Relaxed structures: Pnma CaTiO3(010) on P21/m HfS3(001)

2 cells of CaTiO3(010) on 3 of HfS3(001), with [001] along [100]; the film is strained by −1.1% and −5.0% in the plane and +2.4% along its normal. The learned potential PET-MAD placed the film on the substrate, for up to three pairs of terminations. DFT then relaxed up to 6 Å on each side of the interface, with the rest of the substrate held and the rest of the film rigid, and the same atoms of each slab alone.

The interface (20 Ca, 18 Hf, 60 O, 54 S and 20 Ti atoms), relaxed in r2SCAN+rVV10:
172
Lattice="0 5.0957 0 -10.7726 0 0 0 0 57.6" pbc="T T F"
S -9.88 1.917 6.645
S -6.289 1.917 6.645
S -2.698 1.917 6.645
S -9.873 4.937 6.635
S -6.282 4.937 6.635
S -2.692 4.937 6.635
Hf -8.081 0.877 8.194
Hf -4.49 0.877 8.194
Hf -0.899 0.877 8.194
S -8.081 3.425 9.095
S -4.49 3.425 9.095
S -0.899 3.425 9.095
S -9.876 0.874 10.042
S -6.285 0.874 10.042
S -2.694 0.874 10.042
Hf -9.875 3.424 10.939
Hf -6.284 3.424 10.939
Hf -2.693 3.424 10.939
S -8.079 2.38 12.485
S -4.489 2.38 12.485
S -0.898 2.38 12.485
S -8.079 4.452 12.5
S -4.489 4.452 12.5
S -0.898 4.452 12.5
S -9.875 1.025 15.543
S -6.284 1.025 15.543
S -2.693 1.025 15.543
S -9.875 3.098 15.558
S -6.284 3.098 15.558
S -2.693 3.098 15.558
Hf -8.079 2.054 17.103
Hf -4.489 2.054 17.103
Hf -0.898 2.054 17.103
S -8.079 4.603 18.005
S -4.489 4.603 18.005
S -0.898 4.603 18.005
S -9.875 2.053 18.957
S -6.284 2.053 18.957
S -2.693 2.053 18.957
Hf -9.875 4.602 19.858
Hf -6.284 4.602 19.858
Hf -2.693 4.602 19.858
S -8.079 0.535 21.419
S -4.489 0.535 21.419
S -0.898 0.535 21.419
S -8.079 3.558 21.403
S -4.489 3.558 21.403
S -0.898 3.558 21.403
S -9.875 2.203 24.461
S -6.284 2.203 24.461
S -2.693 2.203 24.461
S -9.875 4.276 24.477
S -6.284 4.276 24.477
S -2.693 4.276 24.477
Hf -8.079 3.232 26.022
Hf -4.489 3.232 26.022
Hf -0.898 3.232 26.022
S -8.082 0.683 26.923
S -4.488 0.689 26.926
S -0.895 0.684 26.92
S -9.875 3.235 27.879
S -6.286 3.238 27.877
S -2.691 3.238 27.878
Hf -9.877 0.685 28.774
Hf -6.288 0.692 28.769
Hf -2.686 0.691 28.77
S -4.489 1.749 30.306
S -8.08 1.766 30.285
S -0.893 1.762 30.289
S -4.492 4.753 30.339
S -8.07 4.779 30.391
S -0.902 4.782 30.383
O -6.905 1.16 33.196
O -1.687 1.161 33.206
O -9.707 3.183 33.186
O -4.285 3.255 33.231
Ca -9.267 0.925 33.327
Ca -1.276 3.441 33.314
Ca -6.61 3.452 33.331
Ca -4.009 0.958 33.353
O -7.947 4.444 34.872
O -2.529 4.407 34.947
O -10.629 5.059 34.869
O -5.237 5.052 34.962
Ti -6.861 0.915 35.123
Ti -1.499 0.913 35.099
Ti -9.582 3.468 35.078
Ti -4.165 3.474 35.132
O -8.536 1.892 35.366
O -3.172 1.871 35.406
O -5.852 2.507 35.393
O -0.473 2.501 35.377
O -6.812 0.581 37.103
O -1.402 0.584 37.105
Ca -9.848 0.982 37.09
Ca -4.466 0.977 37.119
Ca -7.168 3.405 37.099
Ca -1.759 3.409 37.107
O -9.497 3.803 37.094
O -4.101 3.805 37.119
O -8.498 1.927 38.734
O -3.112 1.927 38.734
O -5.803 2.456 38.734
O -0.417 2.456 38.734
Ti -6.894 0.92 39.036
Ti -1.507 0.92 39.036
Ti -9.585 3.469 39.036
Ti -4.199 3.469 39.036
O -7.98 4.476 39.338
O -2.594 4.476 39.338
O -10.673 5.007 39.341
O -5.287 5.007 39.341
Ca -9.329 0.855 40.987
Ca -3.943 0.855 40.987
O -6.998 1.285 40.988
O -1.612 1.285 40.988
O -9.686 3.112 40.987
O -4.299 3.112 40.987
Ca -6.633 3.539 40.986
Ca -1.246 3.539 40.986
O -7.98 4.476 42.637
O -2.594 4.476 42.637
O -10.673 5.007 42.635
O -5.286 5.007 42.635
Ti -6.893 0.919 42.939
Ti -1.507 0.919 42.939
Ti -9.586 3.468 42.937
Ti -4.199 3.468 42.937
O -8.498 1.927 43.242
O -3.111 1.927 43.242
O -5.802 2.455 43.243
O -0.416 2.455 43.243
O -6.789 0.551 44.889
O -1.402 0.551 44.889
Ca -9.844 0.985 44.889
Ca -4.457 0.985 44.889
Ca -7.152 3.395 44.887
Ca -1.766 3.395 44.887
O -9.484 3.824 44.889
O -4.098 3.824 44.889
O -8.481 1.932 46.504
O -3.094 1.932 46.504
O -5.788 2.447 46.502
O -0.402 2.447 46.502
Ti -6.909 0.911 46.802
Ti -1.522 0.911 46.802
Ti -9.602 3.469 46.802
Ti -4.216 3.469 46.802
O -7.971 4.471 47.137
O -2.585 4.471 47.137
O -10.664 5.004 47.139
O -5.278 5.004 47.139
O -6.982 1.317 48.756
O -1.596 1.317 48.756
O -9.676 3.062 48.755
O -4.29 3.062 48.755
Ca -9.339 0.793 48.857
Ca -3.953 0.793 48.857
Ca -6.647 3.588 48.855
Ca -1.261 3.588 48.855
O -8.086 4.548 50.416
O -2.699 4.548 50.416
O -5.393 4.924 50.416
O -0.006 4.924 50.416
Ti -6.812 1.022 50.599
Ti -1.425 1.022 50.599
Ti -9.505 3.359 50.597
Ti -4.119 3.359 50.597
O -8.495 1.928 51.011
O -3.109 1.928 51.011
O -5.8 2.448 51.015
O -0.413 2.448 51.015

The strained slab of Pnma CaTiO3(010) alone (20 Ca, 60 O and 20 Ti atoms), relaxed in r2SCAN+rVV10:
100
Lattice="0 5.0957 0 -10.7726 0 0 0 0 32" pbc="T T F"
O -6.998 1.169 7.081
O -1.614 1.17 7.08
O -9.691 3.239 7.08
O -4.308 3.24 7.081
Ca -9.325 0.959 7.24
Ca -3.942 0.96 7.239
Ca -6.635 3.449 7.24
Ca -1.246 3.449 7.24
O -7.939 4.439 8.804
O -2.552 4.438 8.803
O -10.632 5.065 8.802
O -5.245 5.066 8.804
Ti -6.873 0.923 9.004
Ti -1.488 0.923 9.002
Ti -9.566 3.485 9.003
Ti -4.18 3.485 9.002
O -8.554 1.893 9.271
O -3.168 1.892 9.27
O -5.861 2.516 9.27
O -0.474 2.515 9.27
O -6.802 0.595 10.986
O -1.416 0.595 10.985
Ca -9.851 0.99 11.001
Ca -4.464 0.99 11.002
Ca -7.157 3.418 11.002
Ca -1.77 3.419 11.001
O -9.496 3.813 10.986
O -4.109 3.813 10.986
O -8.5 1.937 12.625
O -3.114 1.937 12.625
O -5.805 2.467 12.625
O -0.419 2.467 12.625
Ti -6.895 0.93 12.927
Ti -1.509 0.93 12.927
Ti -9.587 3.48 12.927
Ti -4.2 3.48 12.927
O -7.982 4.487 13.229
O -2.596 4.487 13.229
O -10.675 5.018 13.232
O -5.289 5.018 13.232
Ca -9.331 0.866 14.878
Ca -3.945 0.866 14.878
O -7 1.296 14.879
O -1.613 1.296 14.879
O -9.688 3.123 14.879
O -4.301 3.123 14.879
Ca -6.635 3.549 14.878
Ca -1.248 3.549 14.878
O -7.982 4.487 16.528
O -2.595 4.487 16.528
O -10.675 5.017 16.526
O -5.288 5.017 16.526
Ti -6.895 0.929 16.83
Ti -1.509 0.929 16.83
Ti -9.587 3.478 16.828
Ti -4.201 3.478 16.828
O -8.5 1.938 17.133
O -3.113 1.938 17.133
O -5.804 2.466 17.134
O -0.418 2.466 17.134
O -6.79 0.562 18.78
O -1.404 0.562 18.78
Ca -9.845 0.996 18.78
Ca -4.459 0.996 18.78
Ca -7.154 3.405 18.778
Ca -1.768 3.405 18.778
O -9.486 3.834 18.78
O -4.1 3.834 18.78
O -8.483 1.943 20.395
O -3.096 1.943 20.395
O -5.79 2.457 20.393
O -0.403 2.457 20.393
Ti -6.911 0.922 20.693
Ti -1.524 0.922 20.693
Ti -9.604 3.479 20.693
Ti -4.218 3.479 20.693
O -7.973 4.482 21.028
O -2.587 4.482 21.028
O -10.666 5.015 21.03
O -5.279 5.015 21.03
O -6.984 1.327 22.647
O -1.598 1.327 22.647
O -9.678 3.073 22.646
O -4.292 3.073 22.646
Ca -9.341 0.803 22.748
Ca -3.955 0.803 22.748
Ca -6.649 3.598 22.746
Ca -1.263 3.598 22.746
O -8.088 4.559 24.307
O -2.701 4.559 24.307
O -5.394 4.935 24.307
O -0.008 4.935 24.307
Ti -6.814 1.032 24.49
Ti -1.427 1.032 24.49
Ti -9.507 3.369 24.488
Ti -4.121 3.369 24.488
O -8.497 1.939 24.902
O -3.111 1.939 24.902
O -5.802 2.458 24.906
O -0.415 2.458 24.906

The interface (20 Ca, 18 Hf, 60 O, 54 S and 20 Ti atoms), relaxed in r2SCAN+rVV10:
172
Lattice="0 5.0957 0 -10.7726 0 0 0 0 57.6" pbc="T T F"
S -9.88 1.917 6.809
S -6.289 1.917 6.809
S -2.698 1.917 6.809
S -9.873 4.937 6.799
S -6.282 4.937 6.799
S -2.692 4.937 6.799
Hf -8.081 0.877 8.358
Hf -4.49 0.877 8.358
Hf -0.899 0.877 8.358
S -8.081 3.425 9.258
S -4.49 3.425 9.258
S -0.899 3.425 9.258
S -9.876 0.874 10.206
S -6.285 0.874 10.206
S -2.694 0.874 10.206
Hf -9.875 3.424 11.103
Hf -6.284 3.424 11.103
Hf -2.693 3.424 11.103
S -8.079 2.38 12.649
S -4.489 2.38 12.649
S -0.898 2.38 12.649
S -8.079 4.452 12.664
S -4.489 4.452 12.664
S -0.898 4.452 12.664
S -9.875 1.025 15.706
S -6.284 1.025 15.706
S -2.693 1.025 15.706
S -9.875 3.098 15.722
S -6.284 3.098 15.722
S -2.693 3.098 15.722
Hf -8.079 2.054 17.267
Hf -4.489 2.054 17.267
Hf -0.898 2.054 17.267
S -8.079 4.603 18.168
S -4.489 4.603 18.168
S -0.898 4.603 18.168
S -9.875 2.053 19.12
S -6.284 2.053 19.12
S -2.693 2.053 19.12
Hf -9.875 4.602 20.022
Hf -6.284 4.602 20.022
Hf -2.693 4.602 20.022
S -8.079 0.535 21.583
S -4.489 0.535 21.583
S -0.898 0.535 21.583
S -8.079 3.558 21.567
S -4.489 3.558 21.567
S -0.898 3.558 21.567
S -9.875 2.203 24.625
S -6.284 2.203 24.625
S -2.693 2.203 24.625
S -9.875 4.276 24.64
S -6.284 4.276 24.64
S -2.693 4.276 24.64
Hf -8.079 3.232 26.186
Hf -4.489 3.232 26.186
Hf -0.898 3.232 26.186
S -8.08 0.67 27.084
S -4.48 0.699 27.091
S -0.903 0.687 27.094
S -9.874 3.221 28.039
S -6.285 3.234 28.037
S -2.692 3.238 28.048
Hf -9.873 0.657 28.941
Hf -6.286 0.688 28.938
Hf -2.691 0.706 28.956
S -8.093 1.789 30.39
S -4.483 4.682 30.393
S -0.827 1.683 30.543
S -0.929 4.702 30.464
S -4.536 1.657 30.606
S -8.059 4.817 30.606
O -6.943 2.955 33.079
O -9.658 3.48 33.074
O -1.596 2.949 33.171
O -4.267 3.514 33.164
Ti -5.253 2.049 33.495
Ti -10.657 2.05 33.497
Ti -7.952 4.396 33.455
Ti -2.573 4.403 33.551
O -6.527 0.482 33.661
O -1.143 0.479 33.718
O -9.231 0.863 33.664
O -3.825 0.879 33.722
Ca -7.794 1.827 35.228
Ca -2.384 1.836 35.278
O -8.115 4.106 35.33
Ca -10.46 4.62 35.252
Ca -5.109 4.615 35.252
O -5.451 2.338 35.351
O -0.021 2.348 35.351
O -2.747 4.101 35.38
O -6.415 0.401 36.98
O -1.028 0.408 36.972
O -9.105 0.946 36.969
O -3.723 0.951 36.982
Ti -10.74 1.947 37.305
Ti -5.363 1.948 37.302
Ti -8.049 4.499 37.294
Ti -2.67 4.505 37.316
O -6.939 2.96 37.612
O -1.547 2.962 37.611
O -9.628 3.489 37.609
O -4.246 3.487 37.614
O -10.628 1.587 39.231
O -5.241 1.587 39.231
Ca -8.296 2.021 39.231
Ca -2.91 2.021 39.231
Ca -5.605 4.431 39.23
Ca -0.218 4.431 39.23
O -7.937 4.859 39.231
O -2.551 4.859 39.231
O -6.951 2.963 40.879
O -1.565 2.963 40.879
O -9.643 3.492 40.878
O -4.256 3.492 40.878
Ti -10.733 1.955 41.18
Ti -5.346 1.955 41.18
Ti -8.038 4.505 41.181
Ti -2.651 4.505 41.181
O -6.433 0.416 41.482
O -1.046 0.416 41.482
O -9.126 0.947 41.485
O -3.74 0.947 41.485
Ca -7.782 1.891 43.132
Ca -2.396 1.891 43.132
O -5.451 2.321 43.132
O -0.064 2.321 43.132
O -8.139 4.148 43.132
O -2.752 4.148 43.132
Ca -10.472 4.574 43.131
Ca -5.085 4.574 43.131
O -6.433 0.416 44.781
O -1.046 0.416 44.781
O -9.126 0.947 44.779
O -3.739 0.947 44.779
Ti -10.732 1.954 45.083
Ti -5.346 1.954 45.083
Ti -8.038 4.503 45.081
Ti -2.652 4.503 45.081
O -6.951 2.963 45.386
O -1.564 2.963 45.386
O -9.641 3.491 45.387
O -4.255 3.491 45.387
O -10.636 1.617 47.012
O -5.25 1.617 47.012
Ca -8.299 2.01 47.006
Ca -2.912 2.01 47.006
Ca -5.605 4.447 47.005
Ca -0.218 4.447 47.005
O -7.943 4.84 47.012
O -2.556 4.84 47.012
O -7.001 2.921 48.729
O -1.615 2.921 48.729
O -9.694 3.536 48.729
O -4.308 3.536 48.729
Ti -10.716 1.949 49.001
Ti -5.33 1.949 49.001
Ti -8.022 4.509 49
Ti -2.635 4.509 49
O -6.397 0.373 49.202
O -1.011 0.373 49.202
O -9.091 0.989 49.205
O -3.705 0.989 49.205
Ca -7.782 1.986 50.765
Ca -2.396 1.986 50.765
Ca -10.474 4.472 50.762
Ca -5.088 4.472 50.762
O -5.455 2.199 50.916
O -0.069 2.199 50.916
O -8.147 4.262 50.916
O -2.76 4.262 50.916

The strained slab of Pnma CaTiO3(010) alone (20 Ca, 60 O and 20 Ti atoms), relaxed in r2SCAN+rVV10:
100
Lattice="0 5.0957 0 -10.7726 0 0 0 0 32" pbc="T T F"
O -6.94 2.951 7.086
O -1.553 2.951 7.086
O -9.632 3.473 7.085
O -4.245 3.473 7.084
Ti -10.642 2.046 7.5
Ti -5.256 2.046 7.5
Ti -7.949 4.381 7.501
Ti -2.562 4.381 7.5
O -6.53 0.478 7.694
O -1.143 0.479 7.693
O -9.223 0.851 7.693
O -3.836 0.851 7.694
Ca -7.778 1.812 9.241
Ca -2.392 1.813 9.24
Ca -10.472 4.614 9.241
Ca -5.085 4.614 9.242
O -5.421 2.346 9.345
O -0.035 2.346 9.345
O -8.115 4.08 9.345
O -2.728 4.08 9.345
O -6.409 0.397 10.965
O -1.023 0.397 10.966
O -9.102 0.934 10.965
O -3.716 0.934 10.964
Ti -10.74 1.938 11.297
Ti -5.353 1.938 11.297
Ti -8.047 4.49 11.296
Ti -2.66 4.49 11.296
O -6.926 2.953 11.609
O -1.54 2.952 11.609
O -9.619 3.474 11.608
O -4.233 3.474 11.608
O -10.62 1.576 13.222
O -5.233 1.576 13.222
Ca -8.288 2.01 13.222
Ca -2.902 2.01 13.222
Ca -5.597 4.42 13.221
Ca -0.21 4.42 13.221
O -7.929 4.848 13.222
O -2.542 4.848 13.222
O -6.943 2.951 14.87
O -1.557 2.951 14.87
O -9.634 3.481 14.869
O -4.248 3.481 14.869
Ti -10.725 1.944 15.171
Ti -5.338 1.944 15.171
Ti -8.029 4.494 15.172
Ti -2.643 4.494 15.172
O -6.425 0.405 15.473
O -1.038 0.405 15.473
O -9.118 0.936 15.476
O -3.731 0.936 15.476
Ca -7.774 1.879 17.122
Ca -2.388 1.879 17.122
O -5.442 2.31 17.123
O -0.056 2.31 17.123
O -8.13 4.136 17.123
O -2.744 4.136 17.123
Ca -10.464 4.563 17.122
Ca -5.077 4.563 17.122
O -6.424 0.405 18.772
O -1.038 0.405 18.772
O -9.117 0.936 18.77
O -3.731 0.936 18.77
Ti -10.724 1.943 19.074
Ti -5.338 1.943 19.074
Ti -8.03 4.492 19.072
Ti -2.644 4.492 19.072
O -6.942 2.952 19.377
O -1.556 2.952 19.377
O -9.633 3.48 19.378
O -4.247 3.48 19.378
O -10.628 1.606 21.003
O -5.242 1.606 21.003
Ca -8.29 1.999 20.997
Ca -2.904 1.999 20.997
Ca -5.596 4.436 20.995
Ca -0.21 4.436 20.995
O -7.935 4.829 21.003
O -2.548 4.829 21.003
O -6.993 2.91 22.72
O -1.607 2.91 22.72
O -9.686 3.525 22.72
O -4.3 3.525 22.72
Ti -10.708 1.938 22.992
Ti -5.322 1.938 22.992
Ti -8.014 4.498 22.991
Ti -2.627 4.498 22.991
O -6.389 0.362 23.193
O -1.003 0.362 23.193
O -9.083 0.978 23.195
O -3.696 0.978 23.195
Ca -7.774 1.974 24.756
Ca -2.388 1.974 24.756
Ca -10.466 4.461 24.753
Ca -5.079 4.461 24.753
O -5.447 2.188 24.907
O -0.061 2.188 24.907
O -8.138 4.25 24.907
O -2.752 4.25 24.907
